Relaxed structures: amorphous SiO2/HfO2 with an oxide layer of 75% Ta and 25% Po

Each slab has the added oxide between SiO2 below and HfO2 above. Learned potentials melted, quenched and relaxed it. DFT then relaxed only its middle, for up to 12 steps.

A slab (Hf24O115Po2Si24Ta6), relaxed in r2SCAN:
171
Lattice="10.5 0 0 0 10.5 0 0 0 31" pbc="T T F"
O 4.485 0.013 5.356
O 4.401 7.62 5.419
O 4.502 2.638 5.903
O 2.312 8.982 5.996
Si 3.951 9.093 5.955
O 3.802 5.15 6.098
Si 5.057 1.201 6.353
O 6.688 1.162 6.518
O 2.048 3.235 6.731
Si 3.596 3.694 6.747
Si 4.222 6.594 6.7
O 0.42 6.954 7.133
Si 1.615 8.083 7.206
O 8.996 0.065 7.405
O 10.227 4.294 7.356
O 5.656 6.439 7.442
O 4.698 9.013 7.419
O 8.428 6.353 7.632
O 2.917 7.122 7.614
Si 7.608 0.792 7.834
Si 0.862 3.185 7.831
O 4.47 0.941 7.87
Si 9.959 5.845 7.872
O 0.477 1.61 8.014
O 0.916 9.347 8.007
Si 10.395 0.1 8.267
O 4.059 3.789 8.294
Si 6.963 6.134 8.334
O 6.933 4.547 8.625
Si 5.059 10.08 8.567
O 8.03 2.126 8.706
O 6.671 10.283 8.733
O 1.39 3.783 9.258
Si 7.249 3.256 9.541
O 10.272 5.857 9.459
O 6.796 7.117 9.597
Si 4.362 3.179 9.767
O 4.204 9.657 9.835
O 10.055 10.433 9.841
O 5.844 2.52 9.87
Si 0.851 4.962 10.277
O 3.362 2.057 10.441
O 8.091 3.693 10.846
O 4.485 4.417 10.821
O 2.018 5.962 10.784
O 8.64 8.406 10.882
Si 7.139 7.836 10.996
Si 9.568 9.695 11.181
O 6.105 9.012 11.419
Si 4.512 9.254 11.368
O 0.077 4.323 11.548
O 3.722 7.874 11.706
O 8.676 0.257 11.985
Si 3.38 1.545 11.994
Si 9.108 3.913 12.097
Si 2.735 6.63 12.085
O 6.928 6.737 12.126
O 0.34 9.224 12.077
O 4.095 0.094 12.195
Si 4.511 4.278 12.447
O 1.887 1.372 12.65
O 4.106 2.745 12.838
O 3.443 5.41 12.891
O 9.264 2.583 12.97
O 5.932 4.565 13.137
O 8.534 5.022 13.127
O 1.655 7.206 13.118
Si 8.75 1.107 13.35
Si 7.072 5.698 13.327
Si 0.7 8.452 13.462
O 7.317 1.006 14.049
O 9.905 7.825 14.165
O 9.904 0.5 14.323
O 1.588 9.473 14.451
Po 1.372 0.993 14.58
O 6.979 6.479 14.739
O 5.043 9.351 14.735
O 4.186 6.422 15.227
O 7.438 8.911 15.229
Ta 6.455 0.059 15.507
Hf 8.749 7.536 15.691
Ta 5.418 7.78 15.741
O 1.211 4.355 15.916
O 3.752 3.77 16.037
O 5.769 1.797 16.135
Ta 2.784 5.471 16.243
O 2.995 1.025 16.325
O 1.463 6.915 16.276
O 8.873 2.93 16.392
O 8.066 0.478 16.775
O 8.994 5.83 16.821
O 9.895 8.761 16.917
Ta 4.069 2.296 17.101
Hf 10.115 4.191 17.084
O 5.827 9.736 17.125
O 6.805 7.342 17.165
O 4.227 7.883 17.254
O 6.328 4.229 17.471
Hf 7.323 2.454 17.642
Po 1.391 8.457 17.6
O 3.022 5.43 18.057
O 0.096 1.262 18.283
Hf 7.324 5.698 18.259
Ta 9.132 10.451 18.301
O 5.453 1.961 18.549
Hf 5.598 8.472 18.679
O 3.047 2.613 18.802
O 8.436 3.881 18.796
O 0.633 4.043 18.895
O 1.127 7.083 19.112
O 8.053 1.138 19.246
O 0.187 9.426 19.181
O 8.107 8.999 19.297
O 8.909 6.249 19.536
O 2.807 0.269 19.631
O 6.118 6.643 19.641
Hf 1.34 1.868 19.771
Hf 2.069 5.239 19.84
O 5.644 10.095 19.888
O 3.983 8.097 19.97
Hf 4.577 1.348 20.222
Hf 9.794 7.937 20.298
Ta 9.388 4.426 20.424
O 10.022 2.61 20.904
Hf 2.728 9.255 21.005
O 3.696 5.432 21.139
O 0.35 5.641 21.083
Hf 7.249 10.274 21.146
O 6.404 1.658 21.243
O 1.857 3.515 21.166
O 9.2 9.878 21.444
Hf 5.156 6.956 21.456
O 0.989 8.415 21.52
O 1.405 0.834 21.724
O 4.221 2.634 21.785
O 8.289 4.675 21.777
O 6.647 8.44 21.96
O 3.934 10.493 22.027
O 9.257 7.463 22.266
O 3.634 7.872 22.49
Hf 3.119 4.111 22.734
Hf 0.37 2.333 22.751
Hf 5.759 2.278 23.106
Hf 10.48 5.937 23.134
O 6.14 6.213 23.071
Hf 10.345 9.316 23.077
O 6.545 0.292 23.241
O 2 5.662 23.386
Hf 2.904 0.571 23.621
O 10.093 3.996 23.667
Hf 7.766 7.614 23.703
O 10.052 0.828 23.764
O 2.151 2.499 23.793
O 4.785 4.123 23.895
O 1.618 9.626 23.925
O 7.573 2.703 23.959
O 0.532 7.537 24.173
Hf 2.623 7.695 24.176
O 8.708 9.294 24.32
O 4.62 1.314 24.445
O 8.829 6.036 24.409
Hf 8.341 0.952 24.879
Hf 5.427 5.836 24.918
O 3.74 9.428 24.877
Hf 5.659 9.879 24.858
O 6.225 7.907 25.029
Hf 8.466 4.079 25.094
O 3.673 6.568 25.421
O 6.812 4.838 25.892
O 6.899 0.26 26.049
O 9.064 2.423 25.998

A slab (Hf24O115Po2Si24Ta6), relaxed in r2SCAN:
171
Lattice="10.5 0 0 0 10.5 0 0 0 30" pbc="T T F"
O 0.985 2.749 5.388
O 1.237 5.369 5.514
O 4.037 5.784 5.586
O 2.299 7.861 5.739
O 2.121 0.061 5.762
O 10.129 0.573 5.763
O 9.185 4.072 5.97
Si 1.067 1.28 6.097
O 7.373 2.01 6.15
Si 0.334 4.105 6.085
O 6.572 4.59 6.073
Si 2.515 6.272 6.062
O 6.233 7.219 6.133
O 8.583 8.67 6.067
Si 5.492 5.781 6.399
Si 7.741 3.559 6.601
Si 1.964 9.177 6.637
O 6.373 9.893 6.607
Si 9.562 9.841 6.675
Si 7.108 8.425 6.766
Si 7.122 0.737 7.165
O 0.416 9.106 7.187
O 8.574 0.166 7.692
O 1.441 1.63 7.666
O 0.587 4.054 7.686
O 2.531 6.176 7.68
O 5.068 5.57 7.96
O 2.905 9.26 7.963
O 3.155 3.699 8.23
O 7.752 3.458 8.257
O 7.347 8.009 8.325
O 6.284 1.317 8.421
Si 1.657 3.068 8.402
Si 3.575 5.255 8.514
Si 7.087 2.409 9.348
Si 2.788 8.893 9.545
O 9.474 7.382 9.663
O 1.526 7.931 9.792
Si 8.121 8.245 9.76
O 1.293 2.939 9.933
O 4.237 8.18 9.875
O 8.402 1.804 10.021
O 3.614 5.415 10.099
O 0.656 5.477 10.118
O 8.441 9.754 10.225
O 0.269 0.506 10.433
Si 0.359 7.025 10.441
O 6.077 2.874 10.551
O 2.644 10.091 10.634
Si 9.18 0.61 10.733
Si 0.77 4.089 10.944
O 7.231 7.654 11.022
Po 4.571 6.758 11.241
Si 1.482 0.323 11.514
O 9.868 3.642 11.557
O 1.942 4.239 12.042
O 0.183 7.209 12.039
O 2.16 1.602 12.208
Si 5.817 2.904 12.187
O 2.896 6.985 12.16
O 9.157 0.947 12.321
Po 8.565 5.095 12.47
O 4.261 3.177 12.594
Si 7.29 8.032 12.669
O 0.823 9.908 12.742
O 6.772 4.08 12.764
O 6.235 1.509 12.938
Si 2.632 3.024 12.855
O 5.698 8.48 12.88
O 8.312 9.167 13.037
Hf 1.641 7.99 13.333
O 7.514 6.67 13.47
O 3.302 9.089 13.728
Ta 9.562 10.485 13.901
O 9.525 4.555 14.083
Si 4.786 8.851 14.214
O 2.03 3.18 14.343
Si 6.474 1.017 14.458
O 7.994 0.655 14.796
O 1.885 6.861 14.842
O 5.459 10.244 14.824
O 0.147 1.274 14.854
O 10.06 8.865 15.008
Hf 0.212 3.42 15.211
O 5.023 7.696 15.315
O 5.858 1.963 15.633
O 3.026 0.015 16.03
O 8.779 3.544 16.426
O 0.903 4.843 16.494
Ta 4.64 0.895 16.705
O 7.206 5.784 16.657
Si 10.033 8.77 16.654
Ta 1.499 0.834 16.833
Hf 2.084 6.519 16.753
O 3.341 2.299 16.931
O 4.03 5.195 16.942
Hf 5.427 6.597 16.883
O 0.664 2.497 17.08
O 10.476 10.271 17.069
O 0.617 7.742 17.194
O 8.604 8.577 17.482
O 5.164 9.842 17.668
Ta 8.006 4.467 17.76
O 3.595 7.714 17.856
O 5.199 1.843 18.433
Hf 4.162 3.67 18.353
Hf 0.573 4.029 18.431
O 9.451 5.568 18.398
O 1.919 0.519 18.588
O 6.146 4.375 18.602
O 1.856 5.702 18.607
O 5.988 7.243 18.768
O 7.641 0.607 18.968
O 9.275 3.069 18.96
O 2.345 3.175 19.223
Ta 4.526 8.713 19.219
Ta 8.089 9.223 19.222
O 9.608 9.951 19.939
O 4.114 4.931 20.098
O 6.241 9.474 20.054
O 3.855 10.249 20.117
Hf 5.886 1.018 20.22
Hf 9.216 1.482 20.173
Hf 2.476 1.388 20.299
Hf 5.893 5.856 20.301
Hf 9.464 6.139 20.408
O 0.475 4.691 20.516
O 7.715 5.157 20.529
Hf 2.166 5.748 20.52
O 8.103 7.765 20.551
O 4.212 7.481 20.738
O 0.615 1.945 20.829
O 4.259 2.234 20.845
O 0.727 7.25 20.824
O 7.476 2.15 20.901
O 2.403 1.035 22.471
O 5.912 1.038 22.469
O 9.413 1.038 22.465
O 2.401 6.287 22.473
O 5.91 6.292 22.469
O 9.408 6.291 22.476
O 2.406 3.559 22.671
O 5.908 3.563 22.662
O 9.407 3.565 22.663
O 2.416 8.812 22.668
O 5.915 8.815 22.66
O 9.418 8.813 22.668
Hf 0.654 2.445 22.954
Hf 4.158 2.447 22.957
Hf 7.66 2.447 22.95
Hf 0.665 7.695 22.962
Hf 4.165 7.698 22.955
Hf 7.664 7.698 22.956
Hf 2.406 5.03 24.057
Hf 5.91 5.032 24.051
Hf 9.407 5.031 24.056
Hf 2.416 10.28 24.057
Hf 5.917 10.28 24.052
Hf 9.418 10.283 24.052
O 0.659 1.069 24.426
O 4.161 1.071 24.425
O 7.669 1.071 24.42
O 0.659 6.32 24.433
O 4.157 6.322 24.423
O 7.656 6.324 24.428
O 0.653 3.878 24.483
O 4.161 3.882 24.482
O 7.656 3.881 24.479
O 0.669 9.128 24.489
O 4.171 9.13 24.483
O 7.664 9.131 24.481

A slab (Hf24O115Po2Si24Ta6), relaxed in r2SCAN:
171
Lattice="10.5 0 0 0 10.5 0 0 0 30" pbc="T T F"
O 5.09 1.649 5.41
O 2.459 2.173 5.426
O 3.092 10.142 5.393
O 7.808 2.2 5.675
O 2.63 7.328 5.7
Si 3.602 1.123 5.896
O 6.095 4.151 5.937
O 10.441 2.784 5.99
Si 6.279 2.517 6.127
O 2.141 4.635 6.084
O 0.182 6.115 6.146
O 9.418 0.23 6.154
Si 3.26 8.761 6.243
Si 1.507 3.139 6.323
Si 9.194 1.832 6.452
Si 1.749 6.162 6.476
O 4.846 8.746 6.467
O 8.343 5.433 6.583
O 9.32 8.074 6.71
Si 6.777 5.261 6.927
O 6.265 6.781 6.883
O 7.219 9.412 7.005
Si 9.443 6.507 7.082
Si 8.832 9.543 7.106
Si 6.088 8.315 7.373
O 3.617 1.126 7.527
O 6.202 2.205 7.726
O 2.619 8.9 7.721
O 1.699 2.822 7.918
O 8.988 1.961 8.077
O 1.749 6.509 8.083
O 6.53 4.688 8.427
Si 3.077 2.262 8.554
O 9.324 9.931 8.605
O 4.138 3.494 8.654
O 9.465 6.393 8.713
Si 5.746 3.326 8.804
Si 2.61 7.685 8.795
O 5.972 8.357 9.005
O 3.969 6.852 9.109
Si 9.16 0.896 9.321
O 2.718 1.637 9.932
O 1.67 8.188 9.973
Si 4.932 7.756 10.069
O 7.833 0.884 10.245
O 0.053 1.006 10.243
O 6.195 2.914 10.289
Si 9.337 6.001 10.29
O 4.008 8.974 10.581
O 7.797 6.177 10.757
Si 1.484 1.475 10.93
O 9.835 4.548 10.854
O 5.081 0.719 10.974
Si 6.523 1.516 11.057
O 10.145 6.994 11.283
O 5.493 6.997 11.383
Po 0.487 8.79 11.512
Si 3.924 10.25 11.562
O 2.288 0.228 11.735
O 1.236 2.846 11.68
Si 6.987 6.76 12.008
O 7.433 8.276 12.466
O 6.916 1.635 12.57
Ta 0.233 4.265 12.57
O 1.919 8.058 12.688
O 1.719 5.381 12.815
O 4.327 9.788 13.052
O 6.886 5.853 13.351
O 9.836 8.949 13.395
O 9.389 5.298 13.646
Si 2.096 6.76 13.636
Si 8.267 8.953 13.736
O 0.004 2.924 13.882
O 7.569 3.446 14.186
O 3.611 6.88 14.189
Po 5.057 8.344 14.203
O 7.496 10.267 14.247
Si 7.917 4.989 14.346
Ta 6.968 1.692 14.582
O 1.034 6.724 14.828
O 5.16 1.901 14.921
O 2.45 2.998 14.881
O 8.158 7.85 14.945
Si 0.86 2.761 15.284
Ta 9.939 7.399 15.569
O 4.614 9.514 15.648
O 0.814 1.231 15.784
O 7.852 5.321 15.937
Ta 3.893 2.878 16.102
O 0.063 8.983 16.067
O 4.821 4.449 16.242
O 7.577 1.766 16.336
O 0.368 3.921 16.264
O 9.842 6.419 17.119
Ta 0.728 10.459 17.276
O 2.572 9.404 17.426
O 3.989 1.602 17.511
O 2.682 3.825 17.48
O 2.398 6.48 17.535
Hf 4.62 9.94 17.645
O 9.437 0.443 17.712
Hf 0.924 5.079 17.86
Ta 7.966 5.29 17.931
Hf 4.092 5.464 17.951
O 6.118 5.813 18.115
O 5.711 8.38 18.061
Hf 7.941 1.57 18.397
O 1.437 1.187 18.523
O 6.287 0.485 18.591
O 9.53 4.317 18.585
O 7.174 3.539 18.668
O 0.475 9.202 18.766
Hf 2.319 8.174 19.136
O 8.175 6.772 19.157
Hf 2.751 2.486 19.345
O 4.195 4.14 19.423
O 0.845 6.685 19.51
O 4.034 6.913 19.525
O 1.403 4.078 19.608
O 3.952 9.771 19.563
Hf 6.039 7.285 19.769
O 9.356 1.713 19.985
Hf 5.829 3.577 20.403
Hf 0.144 10.457 20.398
Hf 5.475 0.216 20.495
O 4.296 1.916 20.493
Hf 10.218 3.491 20.504
Hf 9.76 7.12 20.577
O 6.505 5.401 20.843
O 6.503 8.932 20.832
O 9.34 9.077 20.848
O 6.838 1.84 20.851
O 1.41 1.898 20.909
O 1.679 9.025 20.899
O 9.46 5.225 21.081
O 0.334 0.142 22.515
O 5.583 0.137 22.527
O 0.329 3.638 22.516
O 5.579 3.632 22.529
O 0.331 7.14 22.517
O 5.58 7.128 22.529
O 2.863 0.137 22.711
O 8.112 0.135 22.721
O 2.859 3.641 22.713
O 8.106 3.632 22.729
O 2.861 7.139 22.713
O 8.109 7.134 22.724
Hf 1.746 1.888 22.994
Hf 6.995 1.882 23.016
Hf 1.745 5.389 22.997
Hf 6.995 5.383 23.015
Hf 1.746 8.889 22.997
Hf 6.998 8.884 23.011
Hf 4.329 0.135 24.108
Hf 9.587 0.136 24.106
Hf 4.328 3.636 24.11
Hf 9.586 3.633 24.108
Hf 4.328 7.136 24.11
Hf 9.585 7.135 24.107
O 0.382 1.888 24.473
O 3.182 1.888 24.524
O 5.625 1.882 24.488
O 8.439 1.882 24.541
O 0.381 5.386 24.474
O 3.182 5.39 24.529
O 5.625 5.381 24.488
O 8.441 5.386 24.537
O 0.38 8.891 24.472
O 3.181 8.887 24.532
O 5.624 8.885 24.478
O 8.439 8.887 24.537

A slab (Hf24O115Po2Si24Ta6), relaxed in r2SCAN:
171
Lattice="10.5 0 0 0 10.5 0 0 0 30" pbc="T T F"
O 4.387 8.602 5.375
O 2.157 7.042 5.515
O 7.006 9.18 5.54
O 1.742 9.541 5.593
O 4.971 0.527 5.785
O 9.665 8.575 5.803
Si 2.89 8.423 5.951
Si 5.517 9.542 6.092
O 5.868 2.868 6.23
O 10.315 5.756 6.195
O 10.125 0.453 6.323
O 2.182 4.626 6.255
O 7.888 6.806 6.299
O 8.047 4.34 6.399
Si 8.16 8.385 6.374
Si 0.329 9.527 6.413
O 3.144 2.26 6.538
Si 1.388 6 6.492
Si 4.702 1.822 6.696
O 0.4 2.81 6.713
Si 8.85 5.644 6.864
Si 1.938 3.24 7.018
Si 7.188 3.207 7.121
Si 9.874 1.693 7.295
O 8.286 2.009 7.277
O 3.113 8.473 7.568
O 5.635 9.435 7.705
O 1.496 6.551 8.024
O 8.072 8.752 7.968
O 0.643 9.047 7.95
O 4.987 1.571 8.289
O 8.966 5.626 8.487
Si 1.843 8.073 8.492
O 1.97 3.516 8.602
O 6.578 3.609 8.591
O 10.328 1.296 8.779
Si 6.776 9.222 8.832
Si 5.421 2.711 9.361
O 7.286 0.008 9.733
O 4.219 3.682 9.866
O 5.966 8.277 9.883
O 2.404 1.628 10.044
Si 2.676 3.23 9.991
O 2.258 7.87 9.992
Si 0.852 1.077 10.073
Si 9.173 5.723 10.115
O 1.224 10.083 10.563
O 5.645 1.799 10.662
O 9.728 4.299 10.674
O 10.213 6.85 10.718
O 7.748 6.051 10.825
Si 6.69 0.647 11.125
O 0.109 1.914 11.236
O 1.835 3.949 11.171
Si 2.21 8.938 11.18
Si 5.357 8.5 11.378
Si 0.308 3.486 11.568
O 3.789 8.988 11.585
O 6.111 9.854 11.936
O 7.536 1.604 12.132
O 5.654 7.046 12.091
Si 6.905 5.938 12.211
Si 10.46 7.436 12.239
O 6.636 4.329 12.383
O 1.319 8.351 12.382
O 9.097 8.3 12.567
Si 6.984 2.86 13.066
O 0.163 3.679 13.151
O 0.338 6.251 13.302
O 7.681 6.436 13.553
O 5.616 2.452 13.852
Si 8.235 7.929 13.932
O 8.17 2.957 14.138
O 0.536 1.054 14.344
O 2.96 2.101 14.494
O 6.952 8.807 14.469
O 3.343 4.804 14.709
Po 1.822 6.163 14.825
Po 10.048 2.86 14.855
O 9.456 8.025 14.983
Ta 4.394 3.199 15.13
O 3.969 10.249 15.291
Ta 2.05 0.693 15.445
O 0.763 4.689 15.668
Ta 5.604 9.469 15.743
O 5.818 4.473 15.752
O 1.357 9.378 15.769
O 8.632 4.931 16.017
Ta 10.259 8.707 16.585
O 9.212 10.278 16.628
O 6.569 0.141 16.808
O 4.498 2.369 16.767
O 5.067 8.091 16.776
O 1.386 1.653 16.855
O 1.026 6.956 16.906
O 8.115 2.619 16.954
Ta 7.097 4.528 17.083
Hf 10.079 5.434 17.294
O 8.972 7.348 17.294
Ta 8.211 0.989 17.74
O 6.489 6.128 18.071
O 0.317 3.903 18.441
O 6.228 3.497 18.531
O 0.243 8.976 18.508
O 8.481 4.898 18.616
O 3.219 6.114 18.603
O 3.061 0.888 18.693
Hf 4.849 7.368 18.817
O 3.182 8.642 18.802
O 9.803 1.022 18.945
Hf 4.684 2.151 18.912
O 3.087 3.374 18.921
O 6.622 8.526 18.902
Hf 1.379 2.137 18.975
Hf 8.156 7.155 19.113
Hf 1.603 7.289 19.107
O 10.207 6.467 19.234
O 7.141 0.903 19.273
Hf 3.144 10.03 20.249
O 4.888 0.611 20.332
Hf 6.791 4.522 20.303
Hf 10.105 4.659 20.317
Hf 3.314 4.826 20.289
O 5.101 5.874 20.289
Hf 10.326 9.942 20.25
Hf 6.491 9.848 20.371
O 1.389 0.661 20.481
O 1.602 5.848 20.568
O 8.499 8.897 20.573
O 4.95 3.308 20.736
O 1.397 8.603 20.748
O 4.848 8.579 20.727
O 1.189 3.277 20.75
O 8.454 3.386 20.798
O 8.102 6.045 20.753
O 3.15 4.493 22.416
O 6.652 4.49 22.415
O 10.149 4.492 22.415
O 3.156 9.738 22.411
O 6.651 9.742 22.413
O 10.157 9.743 22.41
O 3.153 1.965 22.602
O 6.648 1.964 22.606
O 10.15 1.967 22.608
O 3.151 7.213 22.612
O 6.655 7.212 22.603
O 10.147 7.216 22.609
Hf 1.401 3.082 22.895
Hf 4.899 3.084 22.897
Hf 8.399 3.082 22.897
Hf 1.4 8.329 22.894
Hf 4.903 8.33 22.895
Hf 8.4 8.332 22.894
Hf 3.153 0.494 23.993
Hf 6.649 0.496 23.997
Hf 10.152 0.494 23.995
Hf 3.147 5.744 24.002
Hf 6.651 5.746 23.999
Hf 10.146 5.744 24
O 1.404 1.64 24.418
O 4.898 1.645 24.424
O 8.398 1.645 24.424
O 1.398 4.448 24.37
O 4.897 4.452 24.372
O 8.398 4.452 24.37
O 1.394 6.891 24.424
O 4.903 6.893 24.422
O 8.396 6.896 24.429
O 1.405 9.699 24.366
O 4.904 9.701 24.368
O 8.404 9.705 24.362

A slab (Hf24O115Po2Si24Ta6), relaxed in r2SCAN:
171
Lattice="10.5 0 0 0 10.5 0 0 0 29" pbc="T T F"
O 1.002 2.716 5.03
O 2.104 0.169 5.092
O 9.487 4.816 5.147
O 2.278 7.878 5.051
O 1.642 5.239 5.158
O 3.65 2.209 5.295
O 10.461 9.365 5.354
Si 2.14 1.703 5.644
Si 0.465 4.179 5.572
Si 1.547 9.244 5.633
O 4.192 6.049 5.737
O 9.032 7.354 5.737
O 7.857 9.764 5.7
O 6.905 5.936 5.795
Si 2.596 6.413 5.756
O 5.622 3.816 5.894
Si 8.516 5.862 6.008
O 6.033 1.217 6.066
Si 4.952 2.414 6.242
Si 9.152 8.893 6.166
Si 5.515 5.344 6.409
Si 6.982 0.121 6.769
O 0.287 3.91 7.162
O 1.738 9.137 7.237
O 2.01 1.713 7.28
O 2.138 6.531 7.311
O 8.753 5.523 7.572
O 6.092 9.52 7.598
O 8.085 0.843 7.752
O 4.447 2.524 7.793
O 9.304 9.105 7.801
O 5.449 5.414 8.045
Si 2.284 7.912 8.134
O 3.814 0.083 8.16
Si 3.244 1.565 8.323
Si 9.769 4.477 8.262
O 3.886 8.082 8.382
Si 4.805 9.402 8.569
O 9.12 3.088 8.73
O 6.624 3.015 8.759
Si 7.926 2.055 8.85
Si 5.859 4.361 9.248
Si 10.159 8.899 9.222
O 1.143 8.128 9.277
O 0 5.06 9.561
O 2.933 1.965 9.847
O 10.237 10.357 9.937
O 5.26 9.569 10.106
O 4.611 3.981 10.199
O 6.909 5.18 10.18
O 8.041 1.351 10.29
O 9.358 7.936 10.262
Si 3.424 3.122 10.878
Si 9.467 0.899 10.951
O 2.232 4.146 11.214
O 6.653 7.651 11.204
O 10.415 2.126 11.311
Po 0.261 4.325 11.482
Si 7.06 6.111 11.469
Si 5.496 8.739 11.453
Si 9.835 7.223 11.643
O 0.681 6.371 11.739
O 4.138 7.857 11.826
O 8.621 6.127 11.931
O 8.91 0.113 12.288
O 3.929 2.437 12.277
O 6.186 5.524 12.724
O 5.812 9.756 12.697
O 9.961 8.29 12.849
Si 3.886 7.728 13.407
Si 9.774 9.787 13.352
O 0.666 0.137 13.526
Si 3.763 2.328 13.871
O 0.909 4.322 13.933
O 3.428 9.21 14.001
O 2.995 6.692 14.247
O 5.352 7.718 14.179
O 4.838 1.243 14.444
O 2.28 1.874 14.376
Ta 6.638 6.087 14.518
O 7.867 7.392 14.546
O 3.809 3.787 14.635
Ta 5.283 9.911 14.555
O 8.003 4.685 14.846
O 9.304 9.793 14.914
Ta 0.674 1.124 15.14
O 9.476 2.106 15.237
Ta 2.03 4.266 15.285
O 6.712 9.818 15.823
Po 2.738 8.056 16.036
Ta 8.439 3.428 16.111
O 5.814 5.976 16.148
Hf 8.426 8.489 16.139
O 1.76 5.868 16.272
O 4.333 9.479 16.313
O 1.095 10.309 16.338
O 6.808 2.738 16.42
O 1.205 2.88 16.403
O 9.652 6.902 16.519
O 9.565 4.112 17.602
O 3.853 7.311 17.626
O 4.598 1.213 17.931
Hf 0.41 6.284 17.865
O 6.876 8.047 17.874
O 9.252 9.048 17.888
Hf 5.775 9.981 17.918
O 4.502 4.459 18.038
O 9.851 1.268 18.053
O 7.077 4.648 18.105
O 1.42 8.114 18.055
O 7.076 0.996 18.189
Hf 5.684 6.207 18.193
O 1.795 1.201 18.349
Hf 5.804 2.831 18.337
O 1.518 4.52 18.369
Ta 0.619 2.797 18.507
Hf 0.497 10.011 18.461
O 9.521 6.394 19.345
O 4.331 9.61 19.329
Hf 3.349 1.014 19.591
Hf 8.457 1.076 19.613
Hf 3.188 4.592 19.622
Hf 8.416 4.665 19.574
Hf 3.039 7.936 19.555
Hf 8.279 8.205 19.552
O 4.373 6.346 19.818
O 4.351 2.796 19.893
O 9.693 2.97 19.851
O 7.108 2.864 19.989
O 1.811 6.352 20.026
O 7.067 6.395 19.992
O 1.885 9.782 20.027
O 7.035 9.786 19.981
O 9.662 9.935 20.041
O 1.827 2.845 20.092
O 2.966 1.098 21.699
O 8.213 1.094 21.687
O 2.97 4.596 21.705
O 8.216 4.601 21.689
O 2.967 8.091 21.698
O 8.215 8.093 21.693
O 0.442 1.097 21.888
O 5.687 1.087 21.887
O 0.443 4.593 21.893
O 5.692 4.59 21.896
O 0.441 8.095 21.887
O 5.69 8.087 21.893
Hf 1.56 2.845 22.187
Hf 6.803 2.839 22.17
Hf 1.561 6.344 22.184
Hf 6.809 6.34 22.181
Hf 1.558 9.844 22.178
Hf 6.804 9.839 22.176
Hf 4.222 1.086 23.283
Hf 9.47 1.094 23.272
Hf 4.225 4.587 23.289
Hf 9.47 4.593 23.275
Hf 4.222 8.085 23.284
Hf 9.473 8.094 23.275
O 8.178 2.846 23.638
O 2.931 9.843 23.65
O 8.178 9.85 23.645
O 0.118 2.842 23.708
O 2.93 2.838 23.662
O 5.374 2.833 23.706
O 0.12 6.346 23.702
O 2.93 6.346 23.66
O 5.374 6.335 23.711
O 8.18 6.345 23.654
O 0.119 9.844 23.701
O 5.373 9.836 23.709
